Relaxed surfaces of MoHfCo2Si2 (Pmn21)

Miller indices refer to the conventional cell with roughly a = 3.6 Å, b = 6.2 Å, c = 7.0 Å. A slab's termination, or an adsorbate's site, needn't be the most stable one. Unless it was free, the lattice is the bulk crystal's, which may come from another functional.

A (120) slab with N added as an adsorbate (16 Co, 8 Hf, 8 Mo, 1 N and 16 Si atoms), relaxed in RPBE with the first 28 atoms held:
49
Lattice="7.1363 0 0 0 9.6638 0 0 0 23.7303" pbc="T T F"
Si 6.264 7.11 6.212
Si 4.467 2.099 6.377
Hf 5.767 4.478 6.565
Mo 4.881 9.308 6.856
Co 6.665 1.719 7.034
Co 4.073 6.478 7.039
Co 3.17 3.949 7.163
Co 0.413 8.751 7.179
Si 0.901 3.538 7.501
Hf 2.19 1.186 7.553
Mo 1.245 6.076 7.574
Si 2.675 8.192 7.628
Si 6.376 0.242 8.748
Si 4.427 4.959 8.788
Hf 5.861 7.229 8.912
Mo 4.857 2.39 8.998
Co 6.687 4.474 9.279
Co 4.017 9.24 9.333
Co 0.492 1.98 9.459
Co 3.113 6.736 9.526
Hf 2.242 3.932 9.87
Mo 1.31 8.806 9.901
Si 0.863 6.235 10.099
Si 2.763 1.305 10.187
Si 6.331 3.027 11.043
Si 4.431 7.761 11.131
Mo 4.878 5.19 11.329
Hf 5.81 0.401 11.361
Co 6.694 7.246 11.689
Co 4.042 2.36 11.779
Co 0.465 4.752 11.875
Co 3.119 9.517 11.971
Mo 1.291 1.939 12.222
Hf 2.288 6.774 12.437
Si 0.85 9.039 12.433
Si 2.843 4.122 12.535
Si 6.247 5.781 13.536
Mo 4.95 8.047 13.606
Si 4.46 0.852 13.743
Hf 5.761 3.146 13.673
Co 6.726 0.351 14.053
Co 3.936 5.429 14.109
Co 3.06 2.611 14.215
Co 0.335 7.576 14.194
Mo 1.191 4.505 14.376
N 3.474 7.33 14.619
Hf 2.294 9.321 14.638
Si 0.888 2.07 14.855
Si 2.004 6.612 15.378

A (120) slab with N added as an adsorbate (16 Co, 8 Hf, 8 Mo, 1 N and 16 Si atoms), relaxed in RPBE with the first 28 atoms held:
49
Lattice="7.1363 0 0 0 9.6638 0 0 0 23.7303" pbc="T T F"
Si 6.264 7.11 6.212
Si 4.467 2.099 6.377
Hf 5.767 4.478 6.565
Mo 4.881 9.308 6.856
Co 6.665 1.719 7.034
Co 4.073 6.478 7.039
Co 3.17 3.949 7.163
Co 0.413 8.751 7.179
Si 0.901 3.538 7.501
Hf 2.19 1.186 7.553
Mo 1.245 6.076 7.574
Si 2.675 8.192 7.628
Si 6.376 0.242 8.748
Si 4.427 4.959 8.788
Hf 5.861 7.229 8.912
Mo 4.857 2.39 8.998
Co 6.687 4.474 9.279
Co 4.017 9.24 9.333
Co 0.492 1.98 9.459
Co 3.113 6.736 9.526
Hf 2.242 3.932 9.87
Mo 1.31 8.806 9.901
Si 0.863 6.235 10.099
Si 2.763 1.305 10.187
Si 6.331 3.027 11.043
Si 4.431 7.761 11.131
Mo 4.878 5.19 11.329
Hf 5.81 0.401 11.361
Co 6.678 7.286 11.711
Co 4.049 2.368 11.772
Co 0.456 4.761 11.864
Co 3.151 9.494 11.976
Mo 1.286 1.943 12.23
Hf 2.27 6.75 12.309
Si 2.788 4.109 12.476
Si 0.876 9.05 12.454
Si 6.284 5.809 13.553
Si 4.438 0.912 13.669
Hf 5.798 3.184 13.677
Mo 4.839 8.001 13.851
Co 4.004 5.279 14.026
Co 6.746 0.387 14.155
Co 3.104 2.693 14.212
Co 0.412 7.607 14.322
Mo 1.335 4.707 14.407
Hf 2.259 9.558 14.672
Si 0.918 2.26 14.875
Si 2.651 6.886 15.031
N 6.167 8.595 15.066

A (120) slab (16 Co, 8 Hf, 8 Mo and 16 Si atoms), relaxed in RPBE with the first 28 atoms held:
48
Lattice="7.1363 0 0 0 9.6638 0 0 0 23.7303" pbc="T T F"
Si 6.264 7.11 6.212
Si 4.467 2.099 6.377
Hf 5.767 4.478 6.565
Mo 4.881 9.308 6.856
Co 6.665 1.719 7.034
Co 4.073 6.478 7.039
Co 3.17 3.949 7.163
Co 0.413 8.751 7.179
Si 0.901 3.538 7.501
Hf 2.19 1.186 7.553
Mo 1.245 6.076 7.574
Si 2.675 8.192 7.628
Si 6.376 0.242 8.748
Si 4.427 4.959 8.788
Hf 5.861 7.229 8.912
Mo 4.857 2.39 8.998
Co 6.687 4.474 9.279
Co 4.017 9.24 9.333
Co 0.492 1.98 9.459
Co 3.113 6.736 9.526
Hf 2.242 3.932 9.87
Mo 1.31 8.806 9.901
Si 0.863 6.235 10.099
Si 2.763 1.305 10.187
Si 6.331 3.027 11.043
Si 4.431 7.761 11.131
Mo 4.878 5.19 11.329
Hf 5.81 0.401 11.361
Co 6.682 7.262 11.703
Co 4.059 2.353 11.773
Co 0.447 4.756 11.892
Co 3.116 9.522 11.952
Mo 1.287 1.946 12.234
Hf 2.289 6.766 12.321
Si 0.858 9.037 12.442
Si 2.803 4.092 12.481
Si 6.25 5.803 13.598
Si 4.471 0.794 13.73
Hf 5.756 3.147 13.676
Mo 4.811 7.916 13.656
Co 3.98 5.248 14.05
Co 6.738 0.383 14.066
Co 3.093 2.61 14.197
Co 0.5 7.522 14.194
Mo 1.316 4.682 14.381
Hf 2.2 9.519 14.664
Si 0.894 2.231 14.856
Si 2.694 6.887 15.022

A (112) slab (16 Co, 8 Hf, 8 Mo and 16 Si atoms), relaxed in RPBE with the first 24 atoms held:
48
Lattice="7.2828 0 0 -3.5894 9.5438 0 0 0 23.3703" pbc="T T F"
Si 2.792 4.901 9.897
Co 1.55 9.156 9.869
Si 0.212 7.303 10.019
Hf -0.399 1.703 10.246
Hf -2.371 6.543 10.169
Co 2.339 2.693 10.422
Co 4.809 3.818 10.507
Mo 0.289 4.759 10.658
Mo -1.213 9.418 10.786
Si 4.3 1.644 11.019
Si 3.567 8.679 11.017
Co 2.174 6.835 11.132
Co -0.296 7.053 12.238
Si 0.946 2.798 12.266
Si -1.634 5.2 12.388
Hf 3.065 4.439 12.538
Hf 1.448 9.143 12.615
Co 0.492 0.59 12.791
Co 2.962 1.714 12.876
Mo 5.725 2.655 13.027
Mo 4.224 7.314 13.155
Si 1.72 6.575 13.386
Si -1.136 9.084 13.388
Co 0.327 4.731 13.501
Si 4.599 6.947 7.47
Si 2.012 9.468 7.614
Co -0.351 1.807 7.709
Hf 1.445 3.91 7.892
Hf -0.527 8.592 7.861
Co 4.117 4.853 8.128
Co -0.581 6.002 8.163
Mo 2.138 6.92 8.426
Si -1.198 3.783 8.509
Si 1.726 1.282 8.563
Mo 4.175 1.932 8.556
Co -3.262 8.903 8.658
Co 5.213 4.984 14.73
Si 6.48 0.587 14.8
Hf 1.251 2.322 14.891
Si 3.789 3.145 14.855
Mo 3.992 0.649 15.061
Hf -0.302 7.129 15.052
Co 2.346 7.961 15.105
Co -2.433 8.99 15.194
Mo 2.391 5.254 15.329
Co 5.959 2.685 15.516
Si 4.3 6.866 15.741
Si 0.014 4.541 15.871

A (112) slab (16 Co, 8 Hf, 8 Mo and 16 Si atoms), relaxed in RPBE with the first 27 atoms held:
48
Lattice="7.2828 0 0 -3.5894 9.5438 0 0 0 23.3703" pbc="T T F"
Si 4.599 6.947 6.22
Si 2.012 9.468 6.364
Co -0.351 1.807 6.459
Hf 1.445 3.91 6.642
Hf -0.527 8.592 6.611
Co 4.117 4.853 6.878
Co -0.581 6.002 6.913
Mo 2.138 6.92 7.176
Si 1.726 1.282 7.313
Mo 4.175 1.932 7.306
Si -1.198 3.783 7.259
Co -3.262 8.903 7.408
Si 2.792 4.901 8.647
Co 1.55 9.156 8.619
Si 0.212 7.303 8.769
Hf -2.371 6.543 8.919
Hf -0.399 1.703 8.996
Co 2.339 2.693 9.172
Co 4.809 3.818 9.257
Mo 0.289 4.759 9.408
Mo -1.213 9.418 9.536
Si 4.3 1.644 9.769
Si 3.567 8.679 9.767
Co 2.174 6.835 9.882
Si 0.946 2.798 11.016
Co -0.296 7.053 10.988
Si -1.634 5.2 11.138
Hf 3.09 4.412 11.317
Hf 1.505 9.204 11.419
Co 0.472 0.593 11.592
Co 2.955 1.725 11.638
Mo 5.72 2.655 11.833
Mo 4.252 7.316 11.851
Si 1.701 6.56 12.054
Si -1.125 9.06 12.058
Co 0.307 4.705 12.244
Co 5.203 4.993 13.482
Hf 1.242 2.342 13.649
Si 6.475 0.596 13.652
Si 3.783 3.147 13.655
Mo 3.95 0.64 13.806
Hf -0.287 7.143 13.773
Co 2.357 7.946 13.817
Co -2.393 9.006 13.91
Mo 2.386 5.294 14.043
Co 5.958 2.709 14.295
Si 4.322 6.892 14.453
Si 0.016 4.567 14.621

A (112) slab (16 Co, 8 Hf, 8 Mo and 16 Si atoms), relaxed in RPBE with the first 27 atoms held:
48
Lattice="7.2828 0 0 -3.5894 9.5438 0 0 0 23.3703" pbc="T T F"
Si 0.014 4.541 6.25
Si 4.3 6.866 6.379
Co 5.959 2.685 6.604
Mo 2.391 5.254 6.792
Co -2.433 8.99 6.927
Co 2.346 7.961 7.016
Mo 3.992 0.649 7.059
Hf -0.302 7.129 7.068
Hf 1.251 2.322 7.229
Si 6.48 0.587 7.32
Si 3.789 3.145 7.266
Co 5.213 4.984 7.391
Co 0.327 4.731 8.619
Si 1.72 6.575 8.734
Si -1.136 9.084 8.732
Mo 4.224 7.314 8.965
Mo 5.725 2.655 9.093
Co 2.962 1.714 9.244
Co 0.492 0.59 9.329
Hf 1.448 9.143 9.505
Hf 3.065 4.439 9.582
Si -1.634 5.2 9.732
Si 0.946 2.798 9.854
Co -0.296 7.053 9.882
Co 2.174 6.835 10.988
Si 4.3 1.644 11.101
Si 3.567 8.679 11.103
Mo -1.222 9.438 11.397
Mo 0.261 4.739 11.49
Co 2.317 2.681 11.717
Co 4.833 3.813 11.658
Hf -0.383 1.737 11.941
Hf -2.363 6.527 11.955
Si 0.204 7.328 12.05
Si 2.759 4.883 12.185
Co 1.572 9.152 12.246
Co -3.26 8.894 13.477
Si 1.731 1.276 13.613
Mo 4.178 1.913 13.574
Si -1.218 3.775 13.683
Mo 2.126 6.912 13.671
Co -0.581 5.998 13.943
Co 4.084 4.855 13.981
Hf 1.449 3.916 14.231
Hf -0.522 8.568 14.254
Co -0.35 1.799 14.46
Si 2.013 9.455 14.507
Si 4.59 6.938 14.648

A (112) slab with N added as an adsorbate (16 Co, 8 Hf, 8 Mo, 1 N and 16 Si atoms), relaxed in RPBE with the first 27 atoms held:
49
Lattice="7.2828 0 0 -3.5894 9.5438 0 0 0 23.3703" pbc="T T F"
Si 4.599 6.947 6.22
Si 2.012 9.468 6.364
Co -0.351 1.807 6.459
Hf 1.445 3.91 6.642
Hf -0.527 8.592 6.611
Co 4.117 4.853 6.878
Co -0.581 6.002 6.913
Mo 2.138 6.92 7.176
Si 1.726 1.282 7.313
Mo 4.175 1.932 7.306
Si -1.198 3.783 7.259
Co -3.262 8.903 7.408
Si 2.792 4.901 8.647
Co 1.55 9.156 8.619
Si 0.212 7.303 8.769
Hf -2.371 6.543 8.919
Hf -0.399 1.703 8.996
Co 2.339 2.693 9.172
Co 4.809 3.818 9.257
Mo 0.289 4.759 9.408
Mo -1.213 9.418 9.536
Si 4.3 1.644 9.769
Si 3.567 8.679 9.767
Co 2.174 6.835 9.882
Si 0.946 2.798 11.016
Co -0.296 7.053 10.988
Si -1.634 5.2 11.138
Hf 3.074 4.43 11.285
Hf 1.49 9.173 11.381
Co 0.485 0.596 11.575
Co 2.954 1.71 11.646
Mo 5.723 2.649 11.818
Mo 4.238 7.316 11.854
Si -1.139 9.046 12.049
Si 1.693 6.563 12.066
Co 0.299 4.712 12.237
Si 6.459 0.613 13.547
Co 5.204 5.009 13.459
Si 3.799 3.194 13.561
Hf 1.283 2.29 13.766
Hf -0.302 7.108 13.764
Co 2.307 8.009 13.788
Mo 3.839 0.691 13.965
Mo 2.376 5.254 14.033
Co -2.394 9.019 13.986
Co 5.925 2.688 14.26
Si 4.248 6.887 14.44
Si -0.014 4.55 14.593
N 2.263 0.7 14.913

A (112) slab with N added as an adsorbate (16 Co, 8 Hf, 8 Mo, 1 N and 16 Si atoms), relaxed in RPBE with the first 27 atoms held:
49
Lattice="7.2828 0 0 -3.5894 9.5438 0 0 0 23.3703" pbc="T T F"
Si 0.014 4.541 6.25
Si 4.3 6.866 6.379
Co 5.959 2.685 6.604
Mo 2.391 5.254 6.792
Co -2.433 8.99 6.927
Co 2.346 7.961 7.016
Mo 3.992 0.649 7.059
Hf -0.302 7.129 7.068
Hf 1.251 2.322 7.229
Si 6.48 0.587 7.32
Si 3.789 3.145 7.266
Co 5.213 4.984 7.391
Co 0.327 4.731 8.619
Si 1.72 6.575 8.734
Si -1.136 9.084 8.732
Mo 4.224 7.314 8.965
Mo 5.725 2.655 9.093
Co 2.962 1.714 9.244
Co 0.492 0.59 9.329
Hf 1.448 9.143 9.505
Hf 3.065 4.439 9.582
Si -1.634 5.2 9.732
Si 0.946 2.798 9.854
Co -0.296 7.053 9.882
Co 2.174 6.835 10.988
Si 4.3 1.644 11.101
Si 3.567 8.679 11.103
Mo -1.215 9.455 11.398
Mo 0.264 4.761 11.46
Co 4.839 3.814 11.637
Co 2.325 2.702 11.705
Hf -0.38 1.725 11.933
Hf -2.363 6.537 11.923
Si 0.21 7.347 12.053
Si 2.763 4.896 12.212
Co 1.578 9.162 12.242
Co -3.22 8.923 13.481
Si 1.736 1.333 13.613
Mo 4.177 1.963 13.563
Si -1.154 3.787 13.627
Mo 2.148 6.94 13.777
Co 4.181 4.87 13.952
Co -0.525 6.004 13.982
Hf -0.52 8.649 14.239
Hf 1.503 3.972 14.348
Si 5.633 0.016 14.461
Co -0.305 1.849 14.464
Si -2.619 6.969 14.616
N 1.081 5.941 14.958
